Relaxed structures from a DFT study of Ge on Ga's site at the threading edge (a-type) dislocation in GaN (P63mc)

They can include metastable forms and reference structures, such as a clean host or a free molecule. Learned potentials proposed many of the starting structures, and made any amorphous part.

The defect in the dipole's cell (Ga339GeN340, charge -1), relaxed in r2SCAN:
680
Lattice="27.1054 0 -0.0001 1.511 27.6512 -0.0001 0 0 10.3674" pbc="T T T"
Ga 19.521 1.544 0
Ga 16.191 1.606 0.001
Ga 22.857 1.595 0
Ga 12.821 1.768 0.002
Ga 26.246 1.753 0.002
Ga 2.555 1.939 0.002
Ga 9.427 1.95 0.002
Ga 5.995 2.127 0
Ga 17.884 4.287 -0.001
Ga 21.161 4.275 -0.001
Ga 4.121 4.738 0.004
Ga 7.867 4.756 0.004
Ga 19.523 7.012 -0.001
Ga 16.337 7.074 -0.001
Ga 10.044 7.402 -0.001
Ga 17.976 9.809 0.001
Ga 21.074 9.776 0
Ga 14.913 9.944 0.002
Ga 24.164 9.853 0.002
Ga 27.193 10.047 0.003
Ga 11.898 10.132 0.003
Ga 8.97 10.416 -0.001
Ga 16.498 12.697 -0.001
Ga 25.586 12.77 0
Ga 13.504 12.899 0.001
Ga 1.442 13.06 0.001
Ga 10.529 13.124 0.003
Ga 4.451 13.266 0.003
Ga 7.515 13.286 0.003
Ga 15.081 15.668 -0.001
Ga 26.979 15.772 0
Ga 12.082 15.864 0.004
Ga 2.895 15.974 0.005
Ga 9.048 16.015 0.006
Ga 5.97 16.056 0.006
Ga 16.734 18.417 0.005
Ga 25.326 18.481 0.004
Ga 13.7 18.605 0.005
Ga 1.273 18.683 0.007
Ga 10.623 18.747 0.007
Ga 4.38 18.796 0.007
Ga 7.507 18.816 0.007
Ga 2.665 21.492 0.004
Ga 9.115 21.545 0.004
Ga 12.33 21.451 0.003
Ga 5.896 21.561 0.004
Ga 21.027 23.682 0.002
Ga 17.522 23.886 0.005
Ga 24.548 23.903 -0.001
Ga 14.138 24.078 0.002
Ga 27.955 24.103 0.003
Ga 4.202 24.248 0.003
Ga 10.805 24.232 0.003
Ga 7.507 24.29 0.003
Ga 19.346 26.479 -0.001
Ga 22.717 26.481 -0.001
Ga 15.94 26.658 0.004
Ga 26.14 26.66 0.003
Ga 2.445 26.846 0.003
Ga 12.552 26.842 0.003
Ga 5.836 27 0.002
Ga 9.175 26.998 0.002
N 17.978 9.815 1.946
N 21.078 9.778 1.944
N 24.17 9.857 1.945
N 14.907 9.952 1.949
N 11.879 10.144 1.948
N 27.21 10.053 1.945
N 3.035 10.376 1.927
N 8.943 10.418 1.928
N 5.988 10.651 1.905
N 19.527 12.561 1.933
N 22.574 12.582 1.933
N 16.503 12.702 1.939
N 25.581 12.777 1.938
N 13.509 12.915 1.946
N 1.436 13.067 1.939
N 10.533 13.135 1.942
N 4.438 13.293 1.934
N 7.527 13.314 1.934
N 21.042 15.294 1.909
N 18.047 15.427 1.922
N 24.019 15.484 1.921
N 15.082 15.685 1.943
N 26.976 15.784 1.94
N 12.086 15.88 1.946
N 2.888 15.99 1.943
N 9.057 16.031 1.945
N 5.971 16.068 1.944
N 19.582 18.1 1.87
N 22.482 18.158 1.882
N 16.692 18.443 1.939
N 25.367 18.498 1.938
N 13.679 18.623 1.946
N 1.292 18.698 1.946
N 4.388 18.803 1.949
N 10.619 18.759 1.95
N 18.608 21.142 1.907
N 23.424 21.126 1.915
N 15.469 21.309 1.938
N 26.593 21.346 1.938
N 19.522 1.522 1.965
N 16.194 1.583 1.967
N 22.856 1.568 1.966
N 12.817 1.748 1.967
N 26.25 1.726 1.966
N 2.561 1.916 1.969
N 9.42 1.932 1.97
N 5.995 2.095 1.976
N 17.883 4.274 1.961
N 21.164 4.26 1.961
N 24.47 4.332 1.963
N 14.589 4.369 1.964
N 0.729 4.495 1.966
N 11.243 4.537 1.967
N 4.168 4.711 1.975
N 7.818 4.731 1.976
N 19.525 7.007 1.955
N 22.732 7.028 1.955
N 16.325 7.072 1.956
N 25.953 7.143 1.956
N 13.123 7.211 1.958
N 2.091 7.36 1.955
N 9.893 7.413 1.957
N 5.211 7.798 1.955
N 6.78 7.808 1.956
N 7.51 18.823 1.95
N 2.694 21.492 1.952
N 9.108 21.544 1.955
N 12.298 21.456 1.952
N 5.904 21.558 1.955
N 21.034 23.617 1.983
N 17.495 23.879 1.969
N 24.567 23.879 1.965
N 14.119 24.071 1.962
N 27.971 24.087 1.962
N 4.207 24.233 1.963
N 10.799 24.221 1.963
N 7.507 24.278 1.963
N 19.35 26.448 1.972
N 22.715 26.447 1.971
N 15.934 26.638 1.967
N 26.144 26.631 1.966
N 2.449 26.821 1.965
N 12.547 26.823 1.966
N 5.834 26.977 1.969
N 9.177 26.978 1.969
Ga 17.852 0.659 2.593
Ga 21.192 0.656 2.592
Ga 14.472 0.824 2.595
Ga 24.584 0.817 2.594
Ga 0.889 1.004 2.596
Ga 11.083 1.009 2.596
Ga 4.309 1.178 2.594
Ga 7.68 1.18 2.594
Ga 16.22 3.431 2.593
Ga 19.521 3.371 2.593
Ga 22.829 3.415 2.593
Ga 12.883 3.588 2.595
Ga 26.183 3.563 2.594
Ga 2.482 3.755 2.599
Ga 9.499 3.773 2.599
Ga 5.995 3.972 2.6
Ga 17.91 6.118 2.594
Ga 21.134 6.103 2.593
Ga 14.689 6.214 2.594
Ga 24.371 6.174 2.593
Ga 0.526 6.332 2.593
Ga 11.451 6.378 2.594
Ga 3.817 6.534 2.595
Ga 8.176 6.556 2.597
Ga 19.52 8.848 2.594
Ga 16.404 8.916 2.596
Ga 22.649 8.868 2.595
Ga 25.755 8.981 2.597
Ga 13.326 9.056 2.598
Ga 1.699 9.188 2.599
Ga 10.293 9.247 2.6
Ga 4.61 9.555 2.594
Ga 7.378 9.571 2.594
Ga 21.058 11.611 2.591
Ga 17.981 11.651 2.593
Ga 24.13 11.693 2.593
Ga 14.947 11.799 2.594
Ga 27.149 11.899 2.593
Ga 11.948 11.998 2.595
Ga 3.006 12.199 2.595
Ga 8.974 12.241 2.596
Ga 5.988 12.407 2.596
Ga 19.512 14.384 2.584
Ga 22.577 14.404 2.586
Ga 16.502 14.541 2.589
Ga 25.577 14.614 2.589
Ga 13.527 14.767 2.594
Ga 1.436 14.9 2.595
Ga 10.531 14.969 2.596
Ga 4.447 15.098 2.598
Ga 7.508 15.119 2.598
Ga 21.03 17.092 2.562
Ga 18.065 17.253 2.589
Ga 24.009 17.303 2.6
Ga 15.132 17.536 2.595
Ga 26.94 17.622 2.596
Ga 12.114 17.719 2.596
Ga 2.864 17.814 2.598
Ga 5.954 17.89 2.597
Ga 9.052 17.856 2.597
Ga 19.836 19.879 2.641
Ge 22.139 19.918 2.6
Ga 16.963 20.273 2.596
Ga 25.104 20.308 2.612
Ga 1.133 20.523 2.588
Ga 13.842 20.458 2.587
Ga 4.317 20.631 2.592
Ga 10.683 20.59 2.591
Ga 7.504 20.652 2.593
Ga 19.135 22.888 2.605
Ga 22.913 22.915 2.599
Ga 15.743 23.119 2.589
Ga 26.337 23.152 2.591
Ga 2.574 23.317 2.592
Ga 12.422 23.284 2.59
Ga 5.869 23.39 2.593
Ga 9.141 23.377 2.592
Ga 21.03 25.517 2.592
Ga 17.593 25.708 2.593
Ga 24.475 25.714 2.59
Ga 14.199 25.9 2.593
Ga 27.892 25.915 2.593
Ga 4.172 26.07 2.593
Ga 7.506 26.119 2.593
Ga 10.833 26.059 2.593
N 22.552 19.765 4.343
N 17.914 6.121 4.547
N 21.128 6.108 4.547
N 14.712 6.213 4.547
N 24.347 6.178 4.546
N 0.447 6.323 4.543
N 11.534 6.365 4.544
N 3.562 6.492 4.524
N 8.438 6.513 4.525
N 19.517 8.838 4.539
N 16.405 8.902 4.54
N 22.643 8.858 4.538
N 13.34 9.037 4.54
N 25.741 8.965 4.537
N 1.664 9.163 4.534
N 10.333 9.222 4.537
N 4.54 9.538 4.506
N 7.454 9.555 4.506
N 17.97 11.628 4.532
N 21.057 11.591 4.529
N 24.14 11.669 4.531
N 14.933 11.771 4.536
N 27.165 11.87 4.534
N 11.941 11.974 4.539
N 3.006 12.189 4.527
N 8.979 12.232 4.528
N 5.99 12.369 4.516
N 19.502 14.35 4.516
N 22.59 14.369 4.516
N 16.474 14.502 4.527
N 25.613 14.57 4.526
N 13.509 14.74 4.537
N 1.454 14.883 4.533
N 10.519 14.953 4.537
N 4.458 15.078 4.532
N 7.501 15.099 4.533
N 21.037 17.042 4.475
N 18.026 17.19 4.51
N 24.057 17.224 4.516
N 15.114 17.51 4.536
N 26.958 17.604 4.535
N 12.1 17.703 4.541
N 2.878 17.801 4.539
N 9.043 17.843 4.541
N 5.956 17.88 4.54
N 19.681 19.798 4.485
N 16.882 20.28 4.536
N 25.212 20.342 4.548
N 1.179 20.527 4.543
N 13.805 20.456 4.544
N 4.332 20.634 4.546
N 10.667 20.589 4.547
N 7.503 20.654 4.547
N 17.848 0.685 4.56
N 21.195 0.684 4.56
N 14.468 0.855 4.558
N 24.587 0.854 4.557
N 0.891 1.041 4.559
N 11.081 1.039 4.56
N 4.315 1.215 4.564
N 7.674 1.214 4.565
N 16.22 3.448 4.555
N 19.52 3.387 4.554
N 22.827 3.436 4.554
N 12.889 3.605 4.556
N 26.176 3.586 4.555
N 2.47 3.772 4.563
N 9.512 3.786 4.564
N 5.996 4.034 4.576
N 19.151 22.938 4.569
N 22.914 22.95 4.561
N 15.737 23.154 4.559
N 26.347 23.199 4.559
N 2.58 23.344 4.556
N 12.415 23.305 4.556
N 5.87 23.408 4.554
N 9.137 23.393 4.554
N 21.032 25.548 4.568
N 17.59 25.748 4.559
N 24.48 25.76 4.556
N 14.193 25.937 4.557
N 27.898 25.959 4.556
N 4.178 26.104 4.559
N 7.506 26.144 4.558
N 10.826 26.089 4.559
Ga 4.885 7.716 5.09
Ga 7.111 7.731 5.091
Ga 22.465 18.114 5.14
Ga 23.461 21.123 5.148
Ga 19.521 1.541 5.183
Ga 16.192 1.604 5.184
Ga 22.857 1.594 5.183
Ga 12.82 1.771 5.185
Ga 26.247 1.755 5.185
Ga 2.557 1.942 5.186
Ga 9.426 1.953 5.186
Ga 5.996 2.129 5.183
Ga 17.884 4.287 5.183
Ga 21.161 4.274 5.183
Ga 24.462 4.35 5.182
Ga 14.596 4.382 5.182
Ga 0.709 4.51 5.18
Ga 11.264 4.546 5.18
Ga 4.122 4.739 5.187
Ga 7.867 4.757 5.188
Ga 19.523 7.011 5.183
Ga 22.718 7.033 5.183
Ga 16.337 7.073 5.183
Ga 25.908 7.144 5.181
Ga 13.169 7.208 5.181
Ga 1.945 7.351 5.182
Ga 10.044 7.402 5.183
Ga 17.976 9.808 5.185
Ga 21.074 9.774 5.184
Ga 14.911 9.94 5.186
Ga 24.163 9.85 5.186
Ga 27.195 10.04 5.186
Ga 11.897 10.13 5.186
Ga 3.012 10.375 5.182
Ga 8.97 10.416 5.183
Ga 5.99 10.575 5.172
Ga 19.522 12.55 5.181
Ga 22.577 12.57 5.182
Ga 16.492 12.685 5.183
Ga 25.595 12.754 5.184
Ga 13.502 12.896 5.184
Ga 1.444 13.056 5.184
Ga 10.528 13.123 5.187
Ga 4.452 13.265 5.186
Ga 7.515 13.286 5.187
Ga 21.039 15.284 5.165
Ga 18.035 15.406 5.178
Ga 24.04 15.443 5.183
Ga 15.077 15.666 5.179
Ga 26.984 15.768 5.18
Ga 12.078 15.863 5.187
Ga 2.899 15.973 5.188
Ga 9.047 16.013 5.189
Ga 5.971 16.054 5.189
Ga 19.594 18.107 5.159
Ga 16.713 18.43 5.162
Ga 25.351 18.49 5.164
Ga 13.681 18.609 5.186
Ga 1.293 18.688 5.187
Ga 10.615 18.748 5.19
Ga 4.389 18.797 5.19
Ga 7.508 18.816 5.19
Ga 18.62 21.092 5.17
Ga 15.442 21.313 5.192
Ga 26.65 21.368 5.199
Ga 2.712 21.501 5.189
Ga 9.104 21.548 5.188
Ga 12.286 21.458 5.188
Ga 5.908 21.564 5.189
Ga 21.023 23.643 5.187
Ga 17.502 23.9 5.186
Ga 24.571 23.917 5.186
Ga 14.12 24.096 5.186
Ga 27.975 24.124 5.187
Ga 10.797 24.239 5.186
Ga 4.21 24.256 5.187
Ga 7.507 24.295 5.187
Ga 19.345 26.472 5.182
Ga 22.718 26.472 5.181
Ga 15.934 26.664 5.187
Ga 26.145 26.667 5.186
Ga 12.547 26.849 5.187
Ga 2.451 26.854 5.187
Ga 5.838 27.004 5.186
Ga 9.174 27.002 5.186
N 19.522 1.524 7.149
N 22.856 1.57 7.15
N 26.251 1.728 7.15
N 17.883 4.274 7.145
N 21.164 4.26 7.145
N 24.47 4.333 7.146
N 14.589 4.369 7.147
N 0.729 4.496 7.149
N 19.524 7.006 7.139
N 22.732 7.028 7.139
N 16.325 7.071 7.14
N 25.953 7.142 7.14
N 13.122 7.21 7.142
N 2.092 7.36 7.139
N 9.893 7.413 7.14
N 5.211 7.798 7.139
N 6.78 7.808 7.14
N 17.978 9.814 7.13
N 21.077 9.777 7.128
N 24.17 9.857 7.129
N 14.906 9.951 7.133
N 11.879 10.143 7.132
N 27.211 10.051 7.129
N 3.035 10.375 7.111
N 8.943 10.418 7.112
N 5.989 10.65 7.089
N 19.526 12.56 7.117
N 22.574 12.581 7.117
N 16.501 12.7 7.125
N 25.584 12.772 7.124
N 13.508 12.914 7.13
N 1.437 13.066 7.123
N 10.533 13.134 7.126
N 4.439 13.293 7.117
N 7.527 13.313 7.118
N 21.039 15.293 7.088
N 18.041 15.422 7.113
N 24.027 15.468 7.116
N 15.079 15.683 7.125
N 26.978 15.782 7.123
N 12.084 15.879 7.129
N 2.89 15.99 7.126
N 9.057 16.031 7.129
N 5.972 16.068 7.128
N 19.569 18.098 7.085
N 22.489 18.128 7.061
N 16.681 18.442 7.111
N 25.376 18.5 7.112
N 13.672 18.624 7.13
N 1.297 18.699 7.13
N 4.39 18.804 7.134
N 7.51 18.823 7.134
N 10.616 18.76 7.134
N 18.535 21.159 7.122
N 23.511 21.172 7.096
N 15.447 21.311 7.147
N 2.704 21.493 7.142
N 9.106 21.545 7.141
N 12.29 21.457 7.141
N 5.907 21.559 7.142
N 14.117 24.074 7.147
N 27.976 24.094 7.147
N 4.209 24.235 7.147
N 10.798 24.222 7.147
N 7.507 24.279 7.148
N 16.194 1.583 7.15
N 12.817 1.749 7.151
N 2.562 1.917 7.153
N 9.42 1.932 7.154
N 5.995 2.095 7.16
N 11.243 4.537 7.151
N 4.168 4.711 7.159
N 7.818 4.731 7.16
N 26.626 21.356 7.152
N 21.032 23.621 7.161
N 17.491 23.889 7.152
N 24.578 23.9 7.151
N 19.349 26.451 7.154
N 22.716 26.451 7.153
N 15.933 26.641 7.151
N 26.147 26.638 7.15
N 2.45 26.823 7.15
N 12.547 26.824 7.151
N 5.834 26.978 7.153
N 9.177 26.978 7.153
Ga 19.903 19.941 7.598
Ga 22.141 19.964 7.595
Ga 21.038 17.099 7.731
Ga 24.013 17.3 7.749
Ga 17.851 0.66 7.775
Ga 21.192 0.659 7.775
Ga 14.471 0.825 7.778
Ga 24.585 0.821 7.778
Ga 0.89 1.006 7.78
Ga 11.083 1.009 7.78
Ga 4.309 1.179 7.778
Ga 7.68 1.18 7.778
Ga 16.22 3.432 7.777
Ga 19.521 3.372 7.777
Ga 22.829 3.416 7.777
Ga 12.883 3.589 7.778
Ga 26.184 3.565 7.778
Ga 2.482 3.755 7.783
Ga 9.499 3.773 7.783
Ga 5.995 3.973 7.784
Ga 17.91 6.119 7.777
Ga 21.134 6.103 7.777
Ga 14.688 6.214 7.777
Ga 24.371 6.174 7.777
Ga 0.527 6.333 7.777
Ga 11.451 6.378 7.778
Ga 3.817 6.534 7.779
Ga 8.176 6.556 7.78
Ga 19.52 8.848 7.778
Ga 16.404 8.915 7.78
Ga 22.649 8.868 7.778
Ga 25.755 8.98 7.781
Ga 13.325 9.056 7.782
Ga 1.7 9.187 7.784
Ga 10.293 9.247 7.784
Ga 4.611 9.555 7.777
Ga 7.378 9.571 7.777
Ga 21.057 11.611 7.774
Ga 17.981 11.65 7.776
Ga 24.13 11.692 7.776
Ga 14.946 11.797 7.779
Ga 27.152 11.896 7.778
Ga 11.948 11.997 7.779
Ga 3.007 12.198 7.779
Ga 8.974 12.24 7.78
Ga 5.988 12.407 7.78
Ga 19.514 14.384 7.764
Ga 22.572 14.404 7.766
Ga 16.498 14.539 7.773
Ga 25.584 14.608 7.775
Ga 13.525 14.766 7.776
Ga 1.438 14.9 7.776
Ga 10.53 14.968 7.779
Ga 4.448 15.098 7.781
Ga 7.508 15.119 7.782
Ga 18.052 17.252 7.756
Ga 15.128 17.535 7.769
Ga 26.94 17.623 7.77
Ga 12.111 17.718 7.778
Ga 2.867 17.813 7.78
Ga 5.955 17.89 7.781
Ga 9.051 17.855 7.781
Ga 16.948 20.262 7.773
Ga 25.113 20.314 7.765
Ga 1.146 20.521 7.783
Ga 13.832 20.455 7.779
Ga 4.321 20.63 7.78
Ga 10.679 20.59 7.779
Ga 7.505 20.652 7.78
Ga 19.137 22.896 7.768
Ga 22.92 22.913 7.757
Ga 15.745 23.123 7.771
Ga 26.336 23.163 7.773
Ga 2.575 23.319 7.776
Ga 12.422 23.285 7.775
Ga 5.869 23.391 7.777
Ga 9.141 23.378 7.777
Ga 21.031 25.521 7.768
Ga 17.593 25.713 7.777
Ga 24.477 25.724 7.776
Ga 14.199 25.902 7.778
Ga 27.893 25.918 7.778
Ga 4.172 26.071 7.778
Ga 7.506 26.119 7.777
Ga 10.833 26.06 7.778
N 17.847 0.689 9.744
N 21.196 0.689 9.743
N 24.585 0.85 9.742
N 14.47 0.851 9.742
N 0.888 1.035 9.744
N 11.084 1.034 9.744
N 4.314 1.212 9.748
N 7.675 1.211 9.749
N 16.219 3.449 9.739
N 19.52 3.389 9.738
N 22.828 3.437 9.738
N 12.89 3.603 9.74
N 26.176 3.584 9.739
N 2.47 3.77 9.747
N 9.513 3.784 9.748
N 17.913 6.122 9.731
N 21.128 6.109 9.731
N 14.712 6.214 9.731
N 24.348 6.179 9.73
N 0.447 6.324 9.727
N 11.535 6.365 9.728
N 3.561 6.493 9.708
N 8.438 6.513 9.709
N 19.517 8.84 9.723
N 16.405 8.903 9.723
N 22.643 8.86 9.722
N 13.342 9.04 9.724
N 25.741 8.968 9.721
N 1.662 9.167 9.719
N 10.334 9.223 9.72
N 4.539 9.539 9.69
N 7.454 9.556 9.69
N 17.97 11.63 9.715
N 21.057 11.594 9.714
N 24.14 11.673 9.715
N 14.938 11.78 9.72
N 27.158 11.88 9.719
N 11.943 11.976 9.723
N 3.004 12.192 9.71
N 8.979 12.233 9.712
N 5.99 12.37 9.7
N 19.501 14.35 9.697
N 22.589 14.371 9.698
N 16.491 14.524 9.712
N 25.592 14.598 9.713
N 13.515 14.744 9.721
N 1.446 14.888 9.716
N 10.522 14.955 9.721
N 4.455 15.081 9.716
N 7.501 15.101 9.717
N 21.042 17.015 9.653
N 18.077 17.245 9.687
N 23.993 17.296 9.686
N 15.141 17.517 9.718
N 26.926 17.612 9.717
N 12.114 17.706 9.725
N 2.862 17.804 9.723
N 9.047 17.846 9.725
N 5.951 17.883 9.725
N 20.245 19.864 9.676
N 21.814 19.875 9.674
N 17.112 20.249 9.728
N 24.95 20.308 9.724
N 13.885 20.45 9.736
N 28.196 20.521 9.737
N 4.303 20.634 9.734
N 10.693 20.589 9.734
N 7.502 20.655 9.733
N 19.202 22.938 9.741
N 22.867 22.953 9.735
N 15.771 23.135 9.74
N 26.31 23.177 9.74
N 2.565 23.335 9.739
N 12.43 23.298 9.739
N 5.866 23.405 9.738
N 9.141 23.39 9.738
N 21.032 25.568 9.748
N 17.599 25.738 9.745
N 24.471 25.751 9.744
N 14.201 25.924 9.743
N 27.889 25.944 9.742
N 4.174 26.098 9.743
N 7.505 26.14 9.742
N 10.829 26.084 9.743
N 5.996 4.032 9.76
Ga 4.884 7.716 10.273
Ga 7.111 7.731 10.275
Ga 19.65 18.105 10.332
Ga 22.41 18.128 10.328
Ga 23.203 21.118 10.341
Ga 14.595 4.383 10.366
Ga 24.462 4.351 10.366
Ga 0.708 4.51 10.364
Ga 11.265 4.546 10.364
Ga 22.718 7.035 10.366
Ga 25.908 7.146 10.365
Ga 13.17 7.209 10.365
Ga 1.944 7.353 10.366
Ga 3.011 10.377 10.366
Ga 5.99 10.576 10.356
Ga 19.52 12.55 10.365
Ga 22.579 12.572 10.366
Ga 21.038 15.267 10.355
Ga 18.054 15.43 10.359
Ga 24.016 15.477 10.358
Ga 18.855 21.097 10.359
Ga 15.565 21.288 10.363
Ga 26.51 21.335 10.363
